Relaxed structures from a DFT study of perovskite SrTiO3; (111) film at +3% biaxial strain

They can include metastable forms, forms that only their symmetry keeps from distorting, and reference structures, such as a clean host or a free molecule. Many lattices were held, and may come from another functional. Learned potentials proposed many of the starting structures, and made any amorphous part.

A crystal, started in the perovskite structure (12 O, 4 Sr and 4 Ti atoms), relaxed in r2SCAN+rVV10 while clamped as a (111) film:
20
Lattice="3.8978 3.9041 -0.1098 4.0143 -4.0143 0 0.1164 0.1101 -7.9187" pbc="T T T"
Sr 4.013 0.127 -7.967
Sr 4.071 -3.841 -7.903
O 4.06 2.101 -6.186
O 5.966 -0.013 -6.05
Ti 5.976 -1.899 -5.96
O 2.203 0.042 -6.049
O 4.118 -2.06 -5.929
Ti 2.02 -1.834 -5.915
O 2.145 1.981 -4.084
O 5.907 1.98 -4.138
Sr 4.013 -3.887 -3.953
Sr 3.954 0.063 -3.998
O 4.06 -1.914 -2.171
O 6.101 -0.068 -2.144
Ti 5.918 -1.944 -2.01
O 1.951 -0.013 -2.036
O 4.002 1.844 -2.024
Ti 1.962 -1.899 -1.945
O 2.145 -2.033 -0.069
O 5.907 -2.035 -0.124

A crystal, started in the perovskite structure (12 O, 4 Sr and 4 Ti atoms), relaxed in LDA while clamped as a (111) film:
20
Lattice="3.8463 3.8478 -0.1196 3.9692 -3.9692 0 0.1229 0.1214 -7.8188" pbc="T T T"
Sr 4.049 -3.795 -7.814
O 4.002 2.116 -6.15
O 2.21 0.061 -6.03
Ti 5.924 -1.891 -5.899
Ti 2.015 -1.816 -5.853
O 5.856 0 -5.916
O 4.063 -2.059 -5.816
O 5.79 2.019 -4.086
Sr 3.926 0.053 -3.965
O 2.152 1.906 -4.026
Sr 3.988 -3.851 -3.91
O 4.002 -1.853 -2.181
O 6.056 -0.06 -2.18
Ti 5.862 -1.937 -2.004
O 3.94 1.789 -1.966
Ti 1.954 -1.891 -1.93
O 1.886 0 -1.947
O 2.152 -2.063 -0.057
O 5.79 -1.95 -0.117
Sr 3.865 -0.003 -0.061
